Relaxed structures from a DFT study of the etch step (*N)2(*NH)HfF + HF(g) + H2O(g) → (*N)2HfF2···*NH2 + H2O(g) (HF adding across the Hf-N back bond (to *NH), with H2O as the proton's relay; Hf in place of the reacting Si atom; the site also has a dative bond to *NH) on β-Si3N4(0001) with 6.0 NH2 and 6.0 NH per nm²

They can include metastable forms, forms that only their symmetry keeps from distorting, and reference structures, such as a clean host or a free molecule. Many lattices were held, and may come from another functional. Learned potentials proposed many of the starting structures, and made any amorphous part.

A slab (2 F, 46 H, 1 Hf, 68 N, 1 O and 44 Si atoms), relaxed in r2SCAN+rVV10 with the first 60 atoms held:
162
Lattice="13.1581 0 0 -6.5791 11.3953 0 0 0 25" pbc="T T F"
H 10.907 0.976 6
H 6.859 1.361 6
H 1.971 1.461 6
H 4.328 4.775 6
H 0.28 5.159 6
H 8.55 5.26 6
H -2.251 8.573 6
H 6.859 8.958 6
H 1.971 9.058 6
H 4.546 1.866 6.36
H -0.657 2.727 6.36
H 9.269 3.005 6.359
H -2.033 5.664 6.36
H 5.922 6.525 6.36
H 2.689 6.803 6.359
H 4.546 9.463 6.36
H -0.657 10.323 6.36
H -3.89 10.602 6.359
N 8.772 0 7.197
Si 10.487 0.212 7.197
Si 7.731 1.379 7.197
Si 1.52 2.207 7.197
N -0.203 2.392 7.197
N 4.609 2.426 7.197
N 8.752 2.779 7.197
N 2.193 3.798 7.197
Si 3.908 4.011 7.197
Si 1.152 5.177 7.197
Si 8.099 6.006 7.197
N -1.97 6.225 7.197
N 6.376 6.191 7.197
N 2.173 6.577 7.197
N -4.386 7.597 7.197
Si -2.672 7.809 7.197
Si 7.731 8.975 7.197
Si 1.52 9.804 7.197
N -0.203 9.989 7.197
N 4.609 10.023 7.197
N -4.406 10.375 7.197
N 4.386 0 8.649
N 10.985 1.02 8.649
N 1.97 1.372 8.649
N 6.783 1.406 8.649
Si 5.059 1.591 8.649
Si -1.152 2.42 8.649
Si 9.251 3.586 8.649
N -2.193 3.799 8.649
N 4.406 4.818 8.649
N 0.203 5.205 8.649
N 8.549 5.171 8.649
Si -1.52 5.389 8.649
Si 5.427 6.218 8.649
Si 2.672 7.384 8.649
N 4.386 7.597 8.649
N -2.173 8.617 8.649
N 1.97 8.969 8.649
N 6.782 9.003 8.649
Si 5.059 9.188 8.649
Si -1.152 10.017 8.649
Si -3.908 11.183 8.649
N 8.772 0.014 10.138
Si 10.496 0.207 10.111
Si 7.73 1.401 10.108
Si 1.515 2.193 10.123
N -0.219 2.405 10.105
N 4.612 2.416 10.091
N 8.753 2.803 10.101
N 2.194 3.793 10.146
Si 3.909 4.003 10.106
Si 1.159 5.182 10.115
Si 8.079 6.002 10.099
N -1.946 6.219 10.094
N 6.356 6.189 10.094
N 2.176 6.592 10.098
N 8.771 7.582 10.128
Si -2.668 7.796 10.097
Si 7.739 8.967 10.095
Si 1.515 9.812 10.099
N -0.208 9.984 10.087
N 4.618 10.016 10.094
N -4.361 10.324 10.062
N 1.956 1.289 11.485
Si 5.049 1.571 11.538
Si -1.185 2.428 11.537
N -2.175 8.606 11.548
Si -1.148 9.99 11.542
Si -3.887 11.161 11.488
N 10.998 1.002 11.586
N 6.779 1.448 11.567
Si 9.239 3.628 11.552
N -2.203 3.821 11.628
N 4.405 4.804 11.568
N 0.231 5.196 11.585
N 8.525 5.196 11.563
Si -1.489 5.401 11.558
Si 5.411 6.211 11.556
Si 2.668 7.412 11.554
N 4.389 7.605 11.635
N 1.957 8.987 11.554
N 6.809 9.053 11.56
Si 5.084 9.189 11.551
N -2.174 11.368 11.61
N 4.393 2.4 12.893
N 8.748 2.745 12.935
N -2.041 6.268 12.921
N 6.428 6.262 12.927
N 2.172 6.559 12.944
N -0.159 10.003 12.932
N 4.568 10.044 12.934
Si 10.454 0.196 13.045
Si 7.718 1.382 13.022
N -0.251 2.453 13.03
Si 3.887 4.052 13.048
Si 8.12 6.068 13.009
Si -2.677 7.846 13.019
Si 7.725 9.037 13.037
Si 1.533 9.806 13.023
N -4.419 10.451 12.98
Si 1.164 5.184 13.078
N 8.746 0.012 13.161
N -4.386 7.665 13.172
N 2.207 3.845 13.326
H -0.34 3.394 13.449
Hf 1.897 1.816 13.491
H -2.438 5.635 13.616
H 6.076 6.936 13.608
H 4.208 9.405 13.642
H -3.646 10.358 13.645
H -0.556 10.619 13.638
H -0.845 1.919 13.681
H 9.442 2.829 13.67
H 2.907 6.565 13.65
H 4.594 1.898 13.755
N 6.735 1.378 14.44
N 4.484 4.851 14.441
N 0.118 5.143 14.423
N 8.673 5.235 14.422
N -2.235 8.737 14.425
N 6.733 8.942 14.444
N 2.096 9.004 14.438
N 10.966 0.926 14.511
H 5.455 5.113 14.525
H -0.62 5.816 14.546
H 8.294 4.314 14.597
H 1.761 8.074 14.644
H -1.255 8.891 14.615
H 6.119 9.724 14.63
H 6.269 2.222 14.744
F 3.2 1.119 14.848
H 11.859 0.717 14.951
O 0.67 1.142 15.09
H 7.089 0.869 15.237
H 10.313 1.321 15.169
H 0.311 4.593 15.251
H 4.048 4.61 15.319
H 8.673 5.79 15.268
H -2.74 8.494 15.266
H 7.246 8.692 15.281
H 2.17 9.574 15.27
H 1.277 0.666 15.67
H 0.151 2.218 15.911
F -0.206 2.986 16.437

A slab (2 F, 46 H, 1 Hf, 68 N, 1 O and 44 Si atoms), relaxed in r2SCAN+rVV10 with the first 60 atoms held:
162
Lattice="13.1581 0 0 -6.5791 11.3953 0 0 0 25" pbc="T T F"
H 10.907 0.976 6
H 6.859 1.361 6
H 1.971 1.461 6
H 4.328 4.775 6
H 0.28 5.159 6
H 8.55 5.26 6
H -2.251 8.573 6
H 6.859 8.958 6
H 1.971 9.058 6
H 4.546 1.866 6.36
H -0.657 2.727 6.36
H 9.269 3.005 6.359
H -2.033 5.664 6.36
H 5.922 6.525 6.36
H 2.689 6.803 6.359
H 4.546 9.463 6.36
H -0.657 10.323 6.36
H -3.89 10.602 6.359
N 8.772 0 7.197
Si 10.487 0.212 7.197
Si 7.731 1.379 7.197
Si 1.52 2.207 7.197
N -0.203 2.392 7.197
N 4.609 2.426 7.197
N 8.752 2.779 7.197
N 2.193 3.798 7.197
Si 3.908 4.011 7.197
Si 1.152 5.177 7.197
Si 8.099 6.006 7.197
N -1.97 6.225 7.197
N 6.376 6.191 7.197
N 2.173 6.577 7.197
N -4.386 7.597 7.197
Si -2.672 7.809 7.197
Si 7.731 8.975 7.197
Si 1.52 9.804 7.197
N -0.203 9.989 7.197
N 4.609 10.023 7.197
N -4.406 10.375 7.197
N 4.386 0 8.649
N 10.985 1.02 8.649
N 1.97 1.372 8.649
N 6.783 1.406 8.649
Si 5.059 1.591 8.649
Si -1.152 2.42 8.649
Si 9.251 3.586 8.649
N -2.193 3.799 8.649
N 4.406 4.818 8.649
N 0.203 5.205 8.649
N 8.549 5.171 8.649
Si -1.52 5.389 8.649
Si 5.427 6.218 8.649
Si 2.672 7.384 8.649
N 4.386 7.597 8.649
N -2.173 8.617 8.649
N 1.97 8.969 8.649
N 6.782 9.003 8.649
Si 5.059 9.188 8.649
Si -1.152 10.017 8.649
Si -3.908 11.183 8.649
N 8.776 0.005 10.129
Si 10.496 0.201 10.106
Si 7.735 1.391 10.1
Si 1.517 2.184 10.149
N -0.224 2.396 10.114
N 4.618 2.417 10.091
N 8.754 2.795 10.095
N 2.193 3.787 10.129
Si 3.905 3.998 10.099
Si 1.162 5.172 10.105
Si 8.084 6.008 10.097
N -1.953 6.218 10.092
N 6.362 6.197 10.091
N 2.176 6.588 10.093
N 8.771 7.591 10.131
Si -2.666 7.798 10.099
Si 7.741 8.98 10.094
Si 1.507 9.809 10.096
N -0.215 9.987 10.092
N 4.621 10.012 10.096
N -4.374 10.35 10.075
Si 5.065 1.584 11.544
Si -1.195 2.419 11.544
Si 9.236 3.618 11.546
N 4.405 4.811 11.544
Si 5.411 6.205 11.542
Si 2.662 7.404 11.548
N 1.951 8.979 11.549
Si -1.168 10.001 11.546
Si -3.906 11.197 11.514
N 10.995 0.987 11.586
N 1.939 1.327 11.556
N 6.789 1.422 11.552
N 10.949 3.816 11.619
N 0.227 5.189 11.567
N 8.527 5.189 11.556
Si -1.489 5.394 11.55
N 4.386 7.598 11.641
N -2.175 8.6 11.552
N 6.801 9.033 11.56
Si 5.079 9.179 11.55
N -2.184 11.388 11.624
N 4.551 2.463 12.915
N 8.743 2.731 12.926
N 6.431 6.226 12.915
N -2.013 6.26 12.924
N 2.159 6.567 12.944
N -0.18 9.991 12.939
N -4.405 10.375 12.942
Si 10.433 0.185 13.029
Si 7.711 1.369 13.011
Si 3.898 4.047 13.017
Si 1.175 5.171 13.042
Si 8.123 6.03 13.014
Si -2.665 7.831 13.024
Si 7.753 8.985 13.008
Si 1.509 9.793 13.01
N 4.546 10.018 12.951
N -0.332 2.446 13.077
N 2.154 11.387 13.144
N 2.224 3.839 13.215
N -4.375 7.618 13.183
H -0.372 3.406 13.464
Hf 1.768 1.87 13.638
H -2.366 5.626 13.638
H 2.915 6.532 13.629
H 4.024 9.384 13.565
H -3.663 10.362 13.645
H -0.551 10.637 13.635
H 4.489 1.868 13.739
H -0.979 1.98 13.737
H 9.437 2.812 13.663
H 5.982 6.717 13.679
N 6.76 1.324 14.447
N 4.415 4.905 14.434
N 0.15 5.084 14.41
N 8.651 5.196 14.432
N -2.238 8.711 14.437
N 2.101 8.994 14.425
H 5.852 9.323 14.393
N 10.885 0.971 14.503
N 6.83 9.069 14.487
H 8.274 4.277 14.616
H 5.407 4.953 14.625
H -0.507 5.81 14.644
H 1.787 8.049 14.601
H -1.267 8.9 14.635
F 3.178 0.995 14.736
H 6.175 2.099 14.721
O 0.501 0.333 14.915
H -5.954 10.737 14.911
H 11.727 0.654 14.974
H 6.953 8.301 15.132
H 7.164 0.866 15.25
H 10.142 1.152 15.162
H 0.468 4.512 15.184
H 3.897 4.629 15.26
H 8.707 5.751 15.276
H -2.768 8.511 15.273
H 2.089 9.554 15.267
F 1.109 2.635 15.426
H 0.79 0.72 15.755

A slab (2 F, 46 H, 1 Hf, 68 N, 1 O and 44 Si atoms), relaxed in r2SCAN+rVV10 with the first 60 atoms held:
162
Lattice="13.1581 0 0 -6.5791 11.3953 0 0 0 25" pbc="T T F"
H 10.907 0.976 6
H 6.859 1.361 6
H 1.971 1.461 6
H 4.328 4.775 6
H 0.28 5.159 6
H 8.55 5.26 6
H -2.251 8.573 6
H 6.859 8.958 6
H 1.971 9.058 6
H 4.546 1.866 6.36
H -0.657 2.727 6.36
H 9.269 3.005 6.359
H -2.033 5.664 6.36
H 5.922 6.525 6.36
H 2.689 6.803 6.359
H 4.546 9.463 6.36
H -0.657 10.323 6.36
H -3.89 10.602 6.359
N 8.772 0 7.197
Si 10.487 0.212 7.197
Si 7.731 1.379 7.197
Si 1.52 2.207 7.197
N -0.203 2.392 7.197
N 4.609 2.426 7.197
N 8.752 2.779 7.197
N 2.193 3.798 7.197
Si 3.908 4.011 7.197
Si 1.152 5.177 7.197
Si 8.099 6.006 7.197
N -1.97 6.225 7.197
N 6.376 6.191 7.197
N 2.173 6.577 7.197
N -4.386 7.597 7.197
Si -2.672 7.809 7.197
Si 7.731 8.975 7.197
Si 1.52 9.804 7.197
N -0.203 9.989 7.197
N 4.609 10.023 7.197
N -4.406 10.375 7.197
N 4.386 0 8.649
N 10.985 1.02 8.649
N 1.97 1.372 8.649
N 6.783 1.406 8.649
Si 5.059 1.591 8.649
Si -1.152 2.42 8.649
Si 9.251 3.586 8.649
N -2.193 3.799 8.649
N 4.406 4.818 8.649
N 0.203 5.205 8.649
N 8.549 5.171 8.649
Si -1.52 5.389 8.649
Si 5.427 6.218 8.649
Si 2.672 7.384 8.649
N 4.386 7.597 8.649
N -2.173 8.617 8.649
N 1.97 8.969 8.649
N 6.782 9.003 8.649
Si 5.059 9.188 8.649
Si -1.152 10.017 8.649
Si -3.908 11.183 8.649
N 8.778 0.003 10.131
Si 10.498 0.205 10.102
Si 7.739 1.391 10.102
Si 1.503 2.205 10.112
N -0.226 2.399 10.105
N 4.626 2.417 10.096
N 8.751 2.801 10.101
N 2.194 3.795 10.134
Si 3.909 3.999 10.107
Si 1.157 5.181 10.11
Si 8.08 6.005 10.099
N -1.952 6.222 10.093
N 6.356 6.192 10.099
N 2.179 6.589 10.093
N 8.767 7.589 10.133
Si -2.669 7.799 10.099
Si 7.736 8.974 10.098
Si 1.514 9.805 10.099
N -0.208 9.98 10.088
N 4.62 10.011 10.097
N -4.362 10.333 10.068
N 1.969 1.303 11.474
Si 5.082 1.586 11.55
N -2.18 8.615 11.55
Si -1.146 9.997 11.546
Si -3.869 11.175 11.486
N 10.995 1.009 11.561
N 6.802 1.41 11.558
Si -1.164 2.437 11.581
Si 9.239 3.627 11.553
N 10.948 3.825 11.633
N 4.397 4.798 11.569
N 0.223 5.205 11.568
N 8.53 5.204 11.564
Si -1.493 5.399 11.556
Si 5.404 6.199 11.555
Si 2.661 7.39 11.558
N 1.958 8.973 11.554
N 6.803 9.06 11.571
Si 5.073 9.185 11.558
N -2.164 11.384 11.624
N 4.385 7.598 11.652
N 4.548 2.442 12.924
N 8.723 2.746 12.931
N 6.431 6.24 12.923
N -2.021 6.281 12.925
N 2.166 6.519 12.941
N -0.157 9.999 12.939
Si 10.464 0.226 13.002
Si 7.72 1.365 13.024
N -0.276 2.453 13.023
Si 3.883 4.02 13.047
Si 1.156 5.127 13.05
Si 8.125 6.065 13.012
Si -2.669 7.852 13.024
Si 7.743 9.039 13.031
Si 1.533 9.798 13.013
N 4.542 10.037 12.953
N -4.42 10.46 12.965
N -4.383 7.664 13.182
N 2.185 11.392 13.177
N 2.206 3.797 13.286
Hf 1.634 1.804 13.421
H -0.52 3.275 13.586
H 2.926 6.48 13.621
H 4.013 9.408 13.567
H -3.657 10.393 13.646
H -0.517 10.665 13.622
H 4.366 1.84 13.725
H 9.346 2.9 13.715
H -2.349 5.648 13.651
H 5.985 6.742 13.682
N 6.75 1.303 14.446
H 11.318 1.962 14.392
N 4.418 4.894 14.448
N 0.12 5.108 14.427
N 8.652 5.238 14.441
N -2.245 8.753 14.427
N 2.115 8.971 14.415
H 5.862 9.416 14.407
N 11.001 1.003 14.486
H 1.813 8.013 14.54
N 6.836 9.146 14.51
H 5.414 4.956 14.612
H -0.477 5.897 14.624
H -1.275 8.948 14.622
H 6.11 2.05 14.672
H 8.207 4.357 14.659
H 12.552 0.598 14.799
F 2.935 1.301 14.859
O 0.406 0.54 14.964
H -5.959 10.971 15.011
H 10.329 0.922 15.241
H 6.936 8.375 15.157
H 7.178 0.916 15.274
H 3.934 4.592 15.287
H 0.486 4.67 15.262
H 8.727 5.817 15.267
H -2.774 8.557 15.265
H 2.05 9.495 15.278
H 0.645 1.724 16.028
F 0.667 2.639 16.314

A slab (2 F, 46 H, 1 Hf, 68 N, 1 O and 44 Si atoms), relaxed in r2SCAN+rVV10 with the first 60 atoms held:
162
Lattice="13.1581 0 0 -6.5791 11.3953 0 0 0 25" pbc="T T F"
H 10.907 0.976 6
H 6.859 1.361 6
H 1.971 1.461 6
H 4.328 4.775 6
H 0.28 5.159 6
H 8.55 5.26 6
H -2.251 8.573 6
H 6.859 8.958 6
H 1.971 9.058 6
H 4.546 1.866 6.36
H -0.657 2.727 6.36
H 9.269 3.005 6.359
H -2.033 5.664 6.36
H 5.922 6.525 6.36
H 2.689 6.803 6.359
H 4.546 9.463 6.36
H -0.657 10.323 6.36
H -3.89 10.602 6.359
N 8.772 0 7.197
Si 10.487 0.212 7.197
Si 7.731 1.379 7.197
Si 1.52 2.207 7.197
N -0.203 2.392 7.197
N 4.609 2.426 7.197
N 8.752 2.779 7.197
N 2.193 3.798 7.197
Si 3.908 4.011 7.197
Si 1.152 5.177 7.197
Si 8.099 6.006 7.197
N -1.97 6.225 7.197
N 6.376 6.191 7.197
N 2.173 6.577 7.197
N -4.386 7.597 7.197
Si -2.672 7.809 7.197
Si 7.731 8.975 7.197
Si 1.52 9.804 7.197
N -0.203 9.989 7.197
N 4.609 10.023 7.197
N -4.406 10.375 7.197
N 4.386 0 8.649
N 10.985 1.02 8.649
N 1.97 1.372 8.649
N 6.783 1.406 8.649
Si 5.059 1.591 8.649
Si -1.152 2.42 8.649
Si 9.251 3.586 8.649
N -2.193 3.799 8.649
N 4.406 4.818 8.649
N 0.203 5.205 8.649
N 8.549 5.171 8.649
Si -1.52 5.389 8.649
Si 5.427 6.218 8.649
Si 2.672 7.384 8.649
N 4.386 7.597 8.649
N -2.173 8.617 8.649
N 1.97 8.969 8.649
N 6.782 9.003 8.649
Si 5.059 9.188 8.649
Si -1.152 10.017 8.649
Si -3.908 11.183 8.649
N 8.764 0.021 10.14
Si 10.49 0.214 10.108
Si 7.724 1.411 10.115
Si 1.511 2.21 10.091
N -0.218 2.401 10.105
N 4.607 2.41 10.099
N 8.753 2.809 10.106
N 2.197 3.806 10.147
Si 3.917 4.004 10.113
Si 1.158 5.192 10.117
Si 8.083 5.996 10.102
N -1.952 6.211 10.098
N 6.36 6.192 10.093
N 2.181 6.598 10.102
N 8.771 7.579 10.132
Si -2.667 7.791 10.098
Si 7.737 8.961 10.094
Si 1.518 9.818 10.097
N -0.204 9.979 10.084
N 4.613 10.02 10.091
N -4.355 10.311 10.056
N 2.006 1.286 11.411
Si 5.031 1.559 11.548
N -2.164 8.596 11.549
Si -1.136 9.978 11.541
Si -3.874 11.146 11.474
N 10.984 1.015 11.564
N 6.765 1.459 11.58
Si -1.139 2.407 11.588
Si 9.256 3.62 11.567
N 4.443 4.788 11.579
N 0.227 5.227 11.59
N 8.537 5.194 11.567
Si -1.497 5.391 11.566
Si 5.421 6.218 11.558
Si 2.677 7.426 11.552
N 4.398 7.614 11.636
N 1.966 8.999 11.553
N 6.809 9.067 11.559
Si 5.082 9.207 11.555
N -2.167 11.349 11.608
N -2.181 3.803 11.664
N 4.321 2.339 12.938
N -2.043 6.257 12.94
N 6.44 6.289 12.925
N 2.186 6.584 12.947
N -0.146 10.001 12.931
N 4.558 10.07 12.935
Si 10.466 0.244 13.029
Si 7.719 1.393 13.029
N -0.157 2.369 12.999
N 8.748 2.753 12.952
Si 8.13 6.077 13.009
Si -2.671 7.845 13.022
Si 7.726 9.052 13.034
Si 1.549 9.816 13.025
N -4.427 10.477 12.976
Si 3.931 4.05 13.074
Si 1.168 5.208 13.06
N 8.752 0.022 13.183
N -4.381 7.681 13.168
Hf 1.808 1.93 13.319
N 2.247 3.915 13.306
H 9.51 2.686 13.63
H -2.507 5.632 13.605
H 2.932 6.573 13.64
H 6.106 6.989 13.59
H 4.174 9.433 13.633
H -3.654 10.371 13.641
H -0.561 10.593 13.646
H -0.549 3.031 13.672
H 4.78 1.959 13.768
N 6.702 1.431 14.44
N 8.698 5.252 14.415
H -0.635 5.862 14.385
N -2.225 8.751 14.422
N 2.111 9.014 14.443
N 6.729 8.957 14.436
N 10.87 1.13 14.453
H 8.418 4.287 14.532
N 4.607 4.712 14.481
H 5.497 5.183 14.492
N 0.172 5.253 14.492
H 1.812 8.069 14.63
H -1.241 8.868 14.619
H 6.081 9.719 14.587
H 11.843 1.308 14.655
H 6.431 2.349 14.779
H 7.039 0.886 15.222
F 2 1.273 15.186
H 10.367 0.85 15.285
H 4.024 4.862 15.296
H 0.745 5.614 15.256
H 8.621 5.766 15.283
H -2.732 8.496 15.26
H 7.24 8.756 15.286
H 2.145 9.57 15.286
H 0.381 3.746 15.761
H 1.284 2.534 16.183
O 0.864 3.35 16.52
H 1.891 4.418 16.63
F 2.469 5.22 16.573

A slab (2 F, 46 H, 1 Hf, 68 N, 1 O and 44 Si atoms), relaxed in r2SCAN+rVV10 with the first 60 atoms held:
162
Lattice="13.1581 0 0 -6.5791 11.3953 0 0 0 25" pbc="T T F"
H 10.907 0.976 6
H 6.859 1.361 6
H 1.971 1.461 6
H 4.328 4.775 6
H 0.28 5.159 6
H 8.55 5.26 6
H -2.251 8.573 6
H 6.859 8.958 6
H 1.971 9.058 6
H 4.546 1.866 6.36
H -0.657 2.727 6.36
H 9.269 3.005 6.359
H -2.033 5.664 6.36
H 5.922 6.525 6.36
H 2.689 6.803 6.359
H 4.546 9.463 6.36
H -0.657 10.323 6.36
H -3.89 10.602 6.359
N 8.772 0 7.197
Si 10.487 0.212 7.197
Si 7.731 1.379 7.197
Si 1.52 2.207 7.197
N -0.203 2.392 7.197
N 4.609 2.426 7.197
N 8.752 2.779 7.197
N 2.193 3.798 7.197
Si 3.908 4.011 7.197
Si 1.152 5.177 7.197
Si 8.099 6.006 7.197
N -1.97 6.225 7.197
N 6.376 6.191 7.197
N 2.173 6.577 7.197
N -4.386 7.597 7.197
Si -2.672 7.809 7.197
Si 7.731 8.975 7.197
Si 1.52 9.804 7.197
N -0.203 9.989 7.197
N 4.609 10.023 7.197
N -4.406 10.375 7.197
N 4.386 0 8.649
N 10.985 1.02 8.649
N 1.97 1.372 8.649
N 6.783 1.406 8.649
Si 5.059 1.591 8.649
Si -1.152 2.42 8.649
Si 9.251 3.586 8.649
N -2.193 3.799 8.649
N 4.406 4.818 8.649
N 0.203 5.205 8.649
N 8.549 5.171 8.649
Si -1.52 5.389 8.649
Si 5.427 6.218 8.649
Si 2.672 7.384 8.649
N 4.386 7.597 8.649
N -2.173 8.617 8.649
N 1.97 8.969 8.649
N 6.782 9.003 8.649
Si 5.059 9.188 8.649
Si -1.152 10.017 8.649
Si -3.908 11.183 8.649
N 8.772 0.009 10.13
Si 10.494 0.209 10.106
Si 7.739 1.401 10.104
Si 1.504 2.209 10.104
N -0.224 2.393 10.109
N 4.619 2.419 10.092
N 8.755 2.808 10.104
N 2.193 3.799 10.137
Si 3.908 4.002 10.106
Si 1.155 5.185 10.113
Si 8.083 5.999 10.104
N -1.955 6.214 10.098
N 6.357 6.194 10.098
N 2.179 6.59 10.095
N 8.765 7.587 10.139
Si -2.669 7.794 10.099
Si 7.734 8.972 10.098
Si 1.516 9.809 10.097
N -0.208 9.977 10.086
N 4.613 10.013 10.093
N -4.361 10.327 10.064
N 1.991 1.303 11.453
Si 5.073 1.581 11.539
N -2.183 8.613 11.55
Si -1.142 9.989 11.542
Si -3.857 11.172 11.471
N 10.986 1.003 11.565
N 6.792 1.432 11.559
Si -1.149 2.409 11.596
Si 9.249 3.619 11.569
N 4.403 4.801 11.568
N 0.224 5.208 11.574
N 8.535 5.2 11.571
Si -1.494 5.388 11.565
Si 5.405 6.208 11.552
Si 2.658 7.398 11.557
N 4.383 7.604 11.647
N 1.953 8.977 11.552
N 6.8 9.079 11.571
Si 5.065 9.195 11.555
N -2.156 11.377 11.609
N -2.191 3.806 11.66
N 4.472 2.416 12.903
N -2.036 6.276 12.928
N 6.432 6.259 12.918
N 2.159 6.534 12.94
N -0.165 9.998 12.94
N 4.525 10.039 12.949
Si 10.454 0.239 13.026
Si 7.719 1.377 13.018
N -0.205 2.363 13.021
N 8.738 2.747 12.95
Si 3.893 4.033 13.047
Si 8.126 6.071 13.018
Si -2.675 7.851 13.023
Si 7.746 9.066 13.026
Si 1.527 9.805 13.012
N -4.389 10.474 12.966
Si 1.144 5.145 13.062
N 8.748 0 13.167
N -4.395 7.682 13.193
N 2.215 3.832 13.296
Hf 1.729 1.835 13.39
H 9.503 2.668 13.625
H -2.407 5.644 13.636
H 2.904 6.517 13.636
H 3.99 9.411 13.558
H -3.597 10.342 13.606
H -0.524 10.672 13.615
H -0.559 3.071 13.671
H 5.978 6.738 13.687
H 4.498 1.865 13.756
H 5.824 9.497 14.286
N 10.816 1.136 14.442
N 6.718 1.318 14.432
N 0.125 5.126 14.439
N 8.668 5.249 14.429
N -2.247 8.762 14.425
N 2.106 8.979 14.418
H 8.429 4.275 14.548
N 4.476 4.862 14.45
N 6.8 9.265 14.483
H 11.744 1.483 14.62
H 5.476 4.925 14.585
H -0.55 5.852 14.614
H 1.781 8.032 14.565
H -1.267 8.944 14.591
H 6.203 2.147 14.695
F 2.984 1.445 14.977
H -6.041 10.886 15.015
O 0.778 0.455 15.223
H 7.186 0.939 15.245
H 6.864 8.524 15.17
H 10.342 0.861 15.29
H 0.419 4.638 15.272
H 4.013 4.555 15.298
H 8.683 5.759 15.3
H -2.717 8.469 15.272
H 2.068 9.52 15.271
H 1.703 0.454 15.549
H 0.092 1.609 16.056
F -0.21 2.459 16.38

A slab (2 F, 46 H, 1 Hf, 68 N, 1 O and 44 Si atoms), relaxed in r2SCAN+rVV10 with the first 60 atoms held:
162
Lattice="13.1581 0 0 -6.5791 11.3953 0 0 0 25" pbc="T T F"
H 10.907 0.976 6
H 6.859 1.361 6
H 1.971 1.461 6
H 4.328 4.775 6
H 0.28 5.159 6
H 8.55 5.26 6
H -2.251 8.573 6
H 6.859 8.958 6
H 1.971 9.058 6
H 4.546 1.866 6.36
H -0.657 2.727 6.36
H 9.269 3.005 6.359
H -2.033 5.664 6.36
H 5.922 6.525 6.36
H 2.689 6.803 6.359
H 4.546 9.463 6.36
H -0.657 10.323 6.36
H -3.89 10.602 6.359
N 8.772 0 7.197
Si 10.487 0.212 7.197
Si 7.731 1.379 7.197
Si 1.52 2.207 7.197
N -0.203 2.392 7.197
N 4.609 2.426 7.197
N 8.752 2.779 7.197
N 2.193 3.798 7.197
Si 3.908 4.011 7.197
Si 1.152 5.177 7.197
Si 8.099 6.006 7.197
N -1.97 6.225 7.197
N 6.376 6.191 7.197
N 2.173 6.577 7.197
N -4.386 7.597 7.197
Si -2.672 7.809 7.197
Si 7.731 8.975 7.197
Si 1.52 9.804 7.197
N -0.203 9.989 7.197
N 4.609 10.023 7.197
N -4.406 10.375 7.197
N 4.386 0 8.649
N 10.985 1.02 8.649
N 1.97 1.372 8.649
N 6.783 1.406 8.649
Si 5.059 1.591 8.649
Si -1.152 2.42 8.649
Si 9.251 3.586 8.649
N -2.193 3.799 8.649
N 4.406 4.818 8.649
N 0.203 5.205 8.649
N 8.549 5.171 8.649
Si -1.52 5.389 8.649
Si 5.427 6.218 8.649
Si 2.672 7.384 8.649
N 4.386 7.597 8.649
N -2.173 8.617 8.649
N 1.97 8.969 8.649
N 6.782 9.003 8.649
Si 5.059 9.188 8.649
Si -1.152 10.017 8.649
Si -3.908 11.183 8.649
N 8.767 0.021 10.141
Si 10.493 0.214 10.11
Si 7.726 1.408 10.114
Si 1.509 2.21 10.094
N -0.22 2.398 10.107
N 4.611 2.412 10.1
N 8.754 2.807 10.107
N 2.197 3.804 10.143
Si 3.914 4.004 10.11
Si 1.158 5.192 10.115
Si 8.083 5.997 10.102
N -1.952 6.21 10.098
N 6.36 6.189 10.094
N 2.183 6.596 10.098
N 8.77 7.579 10.13
Si -2.668 7.79 10.097
Si 7.736 8.961 10.094
Si 1.519 9.817 10.097
N -0.205 9.982 10.085
N 4.612 10.018 10.091
N -4.36 10.315 10.057
N 2.008 1.292 11.419
N -2.173 8.603 11.545
Si -1.14 9.98 11.539
Si -3.875 11.147 11.476
N 10.992 1.01 11.572
N 6.768 1.454 11.581
Si 5.033 1.562 11.551
Si -1.138 2.41 11.594
Si 9.259 3.623 11.561
N 4.433 4.791 11.576
N 0.233 5.225 11.581
N 8.539 5.194 11.566
Si -1.486 5.394 11.568
Si 5.42 6.216 11.557
Si 2.669 7.419 11.553
N 4.392 7.606 11.638
N 1.965 8.996 11.551
N 6.803 9.056 11.556
Si 5.077 9.197 11.551
N -2.169 11.353 11.614
N -2.18 3.806 11.667
N 4.334 2.35 12.942
N 8.739 2.751 12.945
N -2.03 6.274 12.929
N 6.441 6.273 12.924
N 2.162 6.585 12.946
N -0.148 9.996 12.928
N 4.552 10.054 12.933
Si 10.468 0.228 13.032
Si 7.723 1.38 13.027
N -0.171 2.371 13.015
Si 8.134 6.073 13.009
Si -2.672 7.849 13.019
Si 7.72 9.04 13.03
Si 1.544 9.806 13.025
N -4.438 10.463 12.965
Si 3.914 4.053 13.061
Si 1.15 5.206 13.075
N 8.755 0.011 13.184
N -4.381 7.676 13.17
Hf 1.798 1.922 13.329
N 2.237 3.906 13.309
H -0.437 3.154 13.625
H -2.419 5.645 13.631
H 6.1 6.959 13.599
H 4.161 9.416 13.626
H -3.681 10.389 13.649
H 9.468 2.77 13.653
H 2.897 6.583 13.651
H -0.578 10.555 13.659
H 4.781 1.96 13.773
N 6.722 1.426 14.449
N 0.147 5.175 14.449
N 8.687 5.25 14.424
N -2.228 8.749 14.426
N 6.723 8.946 14.432
N 2.096 9.005 14.446
N 10.948 0.994 14.511
H 11.64 1.733 14.46
N 4.559 4.804 14.45
H 5.51 5.135 14.505
H 8.36 4.306 14.574
H -0.597 5.834 14.598
H 1.765 8.072 14.648
H -1.244 8.836 14.639
H 6.036 9.675 14.563
H 6.469 2.339 14.808
F 2.167 1.12 15.109
H 7.016 0.837 15.217
H 10.212 1.219 15.168
H 0.354 4.599 15.252
H 4.113 4.638 15.34
H 8.653 5.789 15.279
H -2.752 8.502 15.256
H 7.225 8.772 15.294
H 2.161 9.573 15.28
H 12.37 0.333 15.708
H 0.761 0.433 15.937
F -0.33 2.919 16.328
O -0.1 0.461 16.398
H -0.217 1.949 16.468
